Relaxed structures from a DFT study of the gas-phase abstraction GeCl2 + CH3 → GeCl + CH3Cl

They can include metastable forms and fragments. Learned potentials proposed many of the starting structures.

A free molecule (2 Cl and 1 Ge atoms, singlet), relaxed in ωB97X-D3(BJ):
3
pbc="F F F"
Cl -1.489 0.818 0.273
Ge 0.665 0.552 0.364
Cl 0.825 -1.37 -0.637

A free molecule (1 Cl and 1 Ge atoms, doublet), relaxed in ωB97X-D3(BJ):
2
pbc="F F F"
Cl 1.072 -0.103 0.122
Ge -1.072 0.103 -0.122
